Relaxed surfaces of HfPt6Sn (P4/mmm)

Miller indices refer to the conventional cell with roughly a = 4.0 Å, c = 8.0 Å. A slab's termination, or an adsorbate's site, needn't be the most stable one. Unless it was free, the lattice is the bulk crystal's, which may come from another functional.

A (112) slab (4 Hf, 24 Pt and 4 Sn atoms), relaxed in RPBE:
32
Lattice="5.7513 0 0 0 10.0001 0 0 0 22.1183" pbc="T T F"
Sn 0 3.316 7.414
Pt 1.428 5.891 7.544
Pt 4.324 5.891 7.544
Pt 0 8.297 7.514
Pt 1.468 0.806 7.564
Pt 4.284 0.806 7.564
Pt 2.876 3.342 7.591
Hf 2.876 8.338 7.618
Sn 2.876 1.691 9.826
Hf 0 6.68 9.777
Pt 1.431 9.132 9.84
Pt 4.32 9.132 9.84
Pt 0 1.687 9.949
Pt 1.438 4.223 9.948
Pt 4.314 4.223 9.948
Pt 2.876 6.665 9.881
Pt 2.876 0.044 12.169
Pt 0 5.066 12.238
Pt 1.438 7.508 12.171
Pt 4.313 7.508 12.171
Sn 0 0.04 12.293
Pt 1.445 2.599 12.278
Pt 4.307 2.599 12.278
Hf 2.876 5.052 12.341
Hf 0 3.393 14.5
Pt 0 8.389 14.527
Pt 1.408 0.925 14.554
Pt 4.343 0.925 14.554
Pt 2.876 3.434 14.604
Pt 1.448 5.84 14.574
Pt 4.303 5.84 14.574
Sn 2.876 8.415 14.704

A (112) slab with H added as an adsorbate (1 H, 4 Hf, 24 Pt and 4 Sn atoms), relaxed in RPBE with the first 16 atoms held:
33
Lattice="5.7513 0 0 0 10.0001 0 0 0 22.1183" pbc="T T F"
Sn 0 3.316 6.164
Pt 1.468 0.806 6.314
Pt 4.284 0.806 6.314
Pt 2.876 3.342 6.341
Pt 1.428 5.891 6.294
Pt 4.324 5.891 6.294
Pt 0 8.297 6.264
Hf 2.876 8.338 6.368
Hf 0 6.68 8.527
Sn 2.876 1.691 8.576
Pt 2.876 6.665 8.631
Pt 1.431 9.132 8.59
Pt 4.32 9.132 8.59
Pt 0 1.687 8.699
Pt 1.438 4.223 8.698
Pt 4.314 4.223 8.698
Pt 1.44 7.502 10.916
Pt 4.311 7.502 10.916
Sn 0 0.039 11.04
Pt 2.876 0.034 10.976
Pt 1.442 2.578 11.033
Pt 4.309 2.578 11.033
Pt 0 5.052 10.985
Hf 2.876 5.043 11.08
Hf 0 3.42 13.227
Pt 0 8.349 13.241
Pt 1.448 5.828 13.318
Pt 4.304 5.828 13.318
Pt 1.449 0.909 13.367
Pt 4.302 0.909 13.367
Pt 2.876 3.44 13.352
Sn 2.876 8.371 13.471
H 0 1.126 14.39

A (112) slab with H added as an adsorbate (1 H, 4 Hf, 24 Pt and 4 Sn atoms), relaxed in RPBE with the first 16 atoms held:
33
Lattice="5.7513 0 0 0 10.0001 0 0 0 22.1183" pbc="T T F"
Sn 0 3.316 6.164
Pt 1.468 0.806 6.314
Pt 4.284 0.806 6.314
Pt 2.876 3.342 6.341
Pt 1.428 5.891 6.294
Pt 4.324 5.891 6.294
Pt 0 8.297 6.264
Hf 2.876 8.338 6.368
Hf 0 6.68 8.527
Sn 2.876 1.691 8.576
Pt 2.876 6.665 8.631
Pt 1.431 9.132 8.59
Pt 4.32 9.132 8.59
Pt 0 1.687 8.699
Pt 1.438 4.223 8.698
Pt 4.314 4.223 8.698
Pt 2.872 0.055 10.926
Pt 1.426 7.518 10.914
Pt 4.296 7.504 10.936
Sn 5.746 0.049 11.029
Pt 1.447 2.624 11.043
Pt 4.303 2.613 11.035
Pt 5.737 5.071 10.984
Hf 2.867 5.062 11.077
Hf 0.008 3.395 13.237
Pt 1.387 0.944 13.313
Pt 4.338 0.933 13.31
Pt 1.421 5.883 13.29
Pt 4.3 5.895 13.34
Pt 5.75 8.419 13.275
Pt 2.841 3.429 13.383
Sn 2.867 8.464 13.455
H 3.815 4.523 14.411

A (112) slab with H added as an adsorbate (1 H, 4 Hf, 24 Pt and 4 Sn atoms), relaxed in RPBE with the first 16 atoms held:
33
Lattice="5.7513 0 0 0 10.0001 0 0 0 22.1183" pbc="T T F"
Sn 0 3.316 6.164
Pt 1.468 0.806 6.314
Pt 4.284 0.806 6.314
Pt 2.876 3.342 6.341
Pt 1.428 5.891 6.294
Pt 4.324 5.891 6.294
Pt 0 8.297 6.264
Hf 2.876 8.338 6.368
Hf 0 6.68 8.527
Sn 2.876 1.691 8.576
Pt 2.876 6.665 8.631
Pt 1.431 9.132 8.59
Pt 4.32 9.132 8.59
Pt 0 1.687 8.699
Pt 1.438 4.223 8.698
Pt 4.314 4.223 8.698
Pt 2.876 0.043 10.948
Pt 1.432 7.511 10.923
Pt 4.319 7.511 10.923
Sn 0 0.043 11.039
Pt 1.442 2.588 11.034
Pt 4.309 2.588 11.034
Pt 0 5.061 10.984
Hf 2.876 5.047 11.085
Hf 0 3.406 13.245
Pt 1.443 5.829 13.321
Pt 4.308 5.829 13.321
Pt 0 8.379 13.322
Pt 1.428 0.93 13.362
Pt 4.323 0.93 13.362
Pt 2.876 3.433 13.351
Sn 2.876 8.357 13.408
H 0 0.057 14.241

A (112) slab with H added as an adsorbate (1 H, 4 Hf, 24 Pt and 4 Sn atoms), relaxed in RPBE with the first 16 atoms held:
33
Lattice="5.7513 0 0 0 10.0001 0 0 0 22.1183" pbc="T T F"
Sn 0 3.316 6.164
Pt 1.468 0.806 6.314
Pt 4.284 0.806 6.314
Pt 2.876 3.342 6.341
Pt 1.428 5.891 6.294
Pt 4.324 5.891 6.294
Pt 0 8.297 6.264
Hf 2.876 8.338 6.368
Hf 0 6.68 8.527
Sn 2.876 1.691 8.576
Pt 2.876 6.665 8.631
Pt 1.431 9.132 8.59
Pt 4.32 9.132 8.59
Pt 0 1.687 8.699
Pt 1.438 4.223 8.698
Pt 4.314 4.223 8.698
Pt 1.438 7.482 10.916
Pt 4.311 7.506 10.919
Pt 2.785 0.026 10.994
Sn 5.722 0.035 11.023
Pt 1.425 2.567 11.028
Pt 4.291 2.577 11.024
Pt 0.001 5.044 10.989
Hf 2.872 5.036 11.082
Hf 0.005 3.387 13.242
Pt 0.009 8.36 13.243
Pt 4.354 0.893 13.285
Pt 2.893 3.43 13.349
Pt 1.452 5.825 13.322
Pt 4.311 5.825 13.312
Pt 1.457 0.945 13.434
Sn 2.879 8.383 13.449
H 0.923 1 14.922

A (112) slab with S added as an adsorbate (4 Hf, 24 Pt, 1 S and 4 Sn atoms), relaxed in RPBE with the first 16 atoms held:
33
Lattice="5.7513 0 0 0 10.0001 0 0 0 22.1183" pbc="T T F"
Sn 0 3.316 6.164
Pt 1.468 0.806 6.314
Pt 4.284 0.806 6.314
Pt 2.876 3.342 6.341
Pt 1.428 5.891 6.294
Pt 4.324 5.891 6.294
Pt 0 8.297 6.264
Hf 2.876 8.338 6.368
Hf 0 6.68 8.527
Sn 2.876 1.691 8.576
Pt 2.876 6.665 8.631
Pt 1.431 9.132 8.59
Pt 4.32 9.132 8.59
Pt 0 1.687 8.699
Pt 1.438 4.223 8.698
Pt 4.314 4.223 8.698
Pt 1.442 7.491 10.905
Pt 4.31 7.493 10.906
Pt 2.874 0.011 11.031
Sn 5.751 0.042 11.045
Pt 1.433 2.57 11.03
Pt 4.318 2.569 11.03
Pt -0.001 5.052 10.956
Hf 2.876 5.034 11.069
Pt 0.006 8.307 13.237
Hf 0 3.403 13.331
Pt 2.876 3.452 13.315
Pt 1.442 5.823 13.318
Pt 4.308 5.826 13.317
Pt 1.486 0.874 13.356
Pt 4.262 0.87 13.357
Sn 2.878 8.325 13.458
S 5.749 1.541 15.06

A (112) slab with S added as an adsorbate (4 Hf, 24 Pt, 1 S and 4 Sn atoms), relaxed in RPBE with the first 16 atoms held:
33
Lattice="5.7513 0 0 0 10.0001 0 0 0 22.1183" pbc="T T F"
Sn 0 3.316 6.164
Pt 1.468 0.806 6.314
Pt 4.284 0.806 6.314
Pt 2.876 3.342 6.341
Pt 1.428 5.891 6.294
Pt 4.324 5.891 6.294
Pt 0 8.297 6.264
Hf 2.876 8.338 6.368
Hf 0 6.68 8.527
Sn 2.876 1.691 8.576
Pt 2.876 6.665 8.631
Pt 1.431 9.132 8.59
Pt 4.32 9.132 8.59
Pt 0 1.687 8.699
Pt 1.438 4.223 8.698
Pt 4.314 4.223 8.698
Pt 1.418 7.509 10.915
Pt 4.333 7.509 10.915
Pt 2.876 0.034 10.992
Pt 1.442 2.556 11.038
Pt 4.309 2.556 11.038
Pt 0 5.045 10.985
Sn 0 0.03 11.066
Hf 2.876 5.034 11.088
Hf 0 3.401 13.24
Pt 1.433 5.801 13.333
Pt 4.319 5.801 13.333
Sn 2.876 8.252 13.32
Pt 1.462 0.962 13.432
Pt 4.29 0.962 13.432
Pt 2.876 3.431 13.365
Pt 0 8.338 13.397
S 0 0.092 15.029
